Relaxed structures: R-3c Al2O3(01-12) on R-3m BaSiF6(10-10)

2 cells of Al2O3(01-12) on 1 of BaSiF6(10-10), with [2-201] along [0001]; the film is strained by +5.0% and −3.0% in the plane and −0.4% along its normal. The learned potential PET-MAD placed the film on the substrate, for up to three pairs of terminations. DFT then relaxed up to 6 Å on each side of the interface, with the rest of the substrate held and the rest of the film rigid, and the same atoms of each slab alone.

The interface (40 Al, 9 Ba, 54 F, 60 O and 9 Si atoms), relaxed in r2SCAN+rVV10:
172
Lattice="6.9385 0 0 0 7.1311 0 0 0 50.4" pbc="T T F"
F 4.619 7.128 7.017
F 6.694 1.175 7.675
F 6.703 5.965 7.677
Si 5.69 0.002 8.311
Ba 2.178 0.002 8.492
F 4.68 1.203 9.039
F 4.688 5.926 9.041
F 0.153 3.567 9.14
F 2.195 2.389 9.677
F 2.198 4.743 9.676
F 6.655 0.005 9.756
Si 1.205 3.567 10.421
Ba 4.721 3.567 10.456
F 2.455 0 11.178
F 0.265 2.373 11.179
F 0.264 4.763 11.178
F 2.275 3.567 11.739
F 4.457 1.182 11.855
F 4.459 5.947 11.856
Ba 6.924 0.003 12.518
Si 3.466 0 12.55
F 2.47 1.187 13.233
F 4.782 3.566 13.235
F 2.47 5.944 13.233
F 4.469 0 13.918
F 6.782 2.378 13.92
F 6.782 4.753 13.92
Ba 2.313 3.566 14.606
Si 5.782 3.566 14.606
F 0.157 0 15.293
F 4.782 2.378 15.291
F 4.782 4.753 15.291
F 2.156 1.187 15.979
F 6.782 3.566 15.977
F 2.156 5.944 15.979
Si 1.156 0 16.664
Ba 4.626 0 16.664
F 0.157 1.187 17.35
F 0.157 5.944 17.35
F 2.47 3.566 17.352
F 2.156 0 18.036
F 4.469 2.378 18.037
F 4.469 4.753 18.037
Ba 0 3.566 18.723
Si 3.469 3.566 18.723
F 4.783 0 19.41
F 2.47 2.378 19.408
F 2.47 4.753 19.408
F 6.782 1.187 20.096
F 4.469 3.566 20.094
F 6.782 5.944 20.096
Si 5.784 0.011 20.782
Ba 2.311 7.117 20.79
F 4.765 1.214 21.406
F 4.8 5.968 21.509
F 0.034 3.433 21.619
F 2.067 4.647 22.033
F 6.799 0.059 22.134
F 2.017 2.278 22.382
Ba 4.522 3.52 22.89
Si 1.086 3.606 22.943
F 0.118 4.873 23.506
F 2.671 6.727 23.561
F 0.078 2.543 23.826
F 4.801 0.822 23.914
F 2.129 3.796 24.227
F 4.525 5.662 24.543
Ba 0.308 0.1 24.908
Si 3.707 7.086 24.853
F 2.863 1.335 25.136
F 2.625 6.287 25.968
F 4.838 0.186 26.162
O 1.283 1.288 27.448
O 0.174 6.063 27.39
O 3.666 2.441 27.525
O 4.76 4.853 27.529
Al 5.394 6.551 27.85
Al 1.865 6.703 27.823
Al 1.991 2.951 27.894
Al 5.254 3.189 27.942
O 0.096 3.377 28.325
O 5.663 1.196 28.447
O 2.18 4.751 28.386
O 3.56 6.922 28.467
Al 0.379 5.057 29.126
Al 0.378 1.436 29.168
Al 3.86 1.47 29.181
Al 3.838 5.053 29.18
O 2.127 2.212 29.601
O 4.57 3.324 29.647
O 5.628 5.809 29.598
O 1.108 6.849 29.569
O 4.413 0.997 30.897
O 6.841 2.075 30.877
O 0.94 4.562 30.865
O 3.369 5.639 30.888
Al 1.642 2.827 31.261
Al 5.132 2.809 31.289
Al 1.655 6.371 31.261
Al 5.121 6.389 31.261
O 1.94 0.921 31.974
O 3.299 3.102 31.975
O 5.412 4.49 31.988
O 6.778 6.669 31.966
Al 0.12 1.219 32.658
Al 3.599 1.203 32.668
Al 0.13 4.769 32.668
Al 3.589 4.784 32.658
O 5.345 1.955 33.015
O 0.836 3.028 33.014
O 1.875 5.52 33.015
O 4.305 6.594 33.014
O 0.699 0.75 34.361
O 3.128 1.824 34.359
O 4.168 4.315 34.361
O 6.597 5.39 34.359
Al 1.412 2.558 34.716
Al 4.874 2.571 34.708
Al 1.404 6.137 34.708
Al 4.881 6.124 34.716
O 5.172 0.675 35.42
O 6.531 2.857 35.41
O 1.703 4.241 35.42
O 3.062 6.423 35.41
Al 3.35 0.973 36.117
Al 6.83 0.958 36.126
Al 3.36 4.523 36.126
Al 6.819 4.538 36.117
O 1.636 1.709 36.473
O 4.066 2.783 36.473
O 5.106 5.275 36.473
O 0.597 6.348 36.473
O 3.929 0.504 37.819
O 6.358 1.579 37.818
O 0.46 4.07 37.819
O 2.889 5.144 37.818
Al 1.165 2.326 38.167
Al 4.642 2.313 38.174
Al 1.173 5.878 38.174
Al 4.635 5.891 38.167
O 1.464 0.43 38.879
O 2.823 2.612 38.868
O 4.933 3.995 38.879
O 6.292 6.177 38.868
Al 3.119 0.711 39.581
Al 6.579 0.726 39.571
Al 3.11 4.291 39.571
Al 6.589 4.276 39.581
O 4.87 1.456 39.96
O 0.353 2.542 39.963
O 1.401 5.021 39.96
O 3.822 6.107 39.963
O 0.185 0.227 41.232
O 2.617 1.312 41.228
O 3.654 3.793 41.232
O 6.087 4.878 41.228
Al 0.899 2.076 41.7
Al 4.402 2.06 41.674
Al 0.933 5.625 41.674
Al 4.368 5.641 41.7
O 6.043 2.375 42.44
O 2.574 5.941 42.44
O 4.679 0.183 42.491
O 1.209 3.748 42.491
Al 2.76 0.594 42.941
Al 6.23 4.159 42.941
Al 6.446 0.334 42.956
Al 2.977 3.9 42.956
O 3.466 2.226 43.344
O 6.935 5.792 43.344
O 1.088 1.095 43.362
O 4.557 4.66 43.362

The strained slab of R-3c Al2O3(01-12) alone (40 Al and 60 O atoms), relaxed in r2SCAN+rVV10:
100
Lattice="6.9385 0 0 0 7.1311 0 0 0 30.24" pbc="T T F"
O 1.302 1.307 7.201
O 3.677 2.442 7.184
O 4.771 4.873 7.201
O 0.208 6.008 7.184
Al 2.006 2.945 7.599
Al 5.262 3.199 7.587
Al 5.476 6.51 7.599
Al 1.793 6.764 7.587
O 5.664 1.164 8.102
O 0.091 3.354 8.057
O 2.195 4.73 8.101
O 3.56 6.919 8.057
Al 3.869 1.464 8.84
Al 0.399 5.03 8.84
Al 0.37 1.477 8.864
Al 3.839 5.043 8.864
O 2.153 2.228 9.313
O 4.585 3.31 9.311
O 5.622 5.793 9.313
O 1.116 6.876 9.311
O 4.417 0.995 10.572
O 6.84 2.082 10.573
O 0.948 4.56 10.572
O 3.371 5.647 10.573
Al 1.652 2.825 10.963
Al 5.129 2.812 10.973
Al 1.66 6.377 10.973
Al 5.122 6.391 10.964
O 1.943 0.927 11.681
O 3.309 3.104 11.67
O 5.412 4.493 11.681
O 6.778 6.669 11.671
Al 0.122 1.22 12.354
Al 3.601 1.204 12.363
Al 0.132 4.77 12.363
Al 3.591 4.785 12.354
O 5.347 1.956 12.71
O 0.838 3.029 12.71
O 1.877 5.522 12.71
O 4.307 6.595 12.71
O 0.701 0.751 14.056
O 3.13 1.826 14.055
O 4.17 4.317 14.056
O 6.599 5.391 14.055
Al 1.414 2.56 14.411
Al 4.876 2.573 14.404
Al 1.406 6.138 14.404
Al 4.883 6.125 14.411
O 5.174 0.677 15.116
O 6.533 2.858 15.105
O 1.705 4.242 15.116
O 3.064 6.424 15.105
Al 3.352 0.974 15.813
Al 6.832 0.959 15.822
Al 3.362 4.524 15.822
Al 6.821 4.54 15.813
O 1.638 1.71 16.169
O 4.068 2.784 16.168
O 5.108 5.276 16.169
O 0.599 6.349 16.168
O 3.932 0.505 17.515
O 6.36 1.58 17.514
O 0.462 4.071 17.515
O 2.891 5.145 17.514
Al 1.167 2.327 17.862
Al 4.644 2.314 17.87
Al 1.175 5.88 17.87
Al 4.637 5.893 17.862
O 1.466 0.431 18.574
O 2.825 2.613 18.564
O 4.935 3.997 18.574
O 6.294 6.178 18.564
Al 3.122 0.712 19.277
Al 6.581 0.727 19.267
Al 3.112 4.292 19.267
Al 6.591 4.277 19.277
O 4.872 1.457 19.656
O 0.355 2.543 19.659
O 1.403 5.022 19.656
O 3.825 6.109 19.659
O 0.187 0.229 20.928
O 2.619 1.313 20.923
O 3.656 3.794 20.928
O 6.089 4.879 20.923
Al 0.901 2.077 21.396
Al 4.404 2.061 21.369
Al 0.935 5.627 21.369
Al 4.37 5.643 21.396
O 6.045 2.377 22.135
O 2.576 5.942 22.135
O 4.681 0.184 22.186
O 1.211 3.749 22.186
Al 2.762 0.595 22.637
Al 6.232 4.16 22.637
Al 6.448 0.336 22.652
Al 2.979 3.901 22.652
O 3.468 2.227 23.039
O 6.937 5.793 23.039
O 1.09 1.096 23.057
O 4.559 4.662 23.057
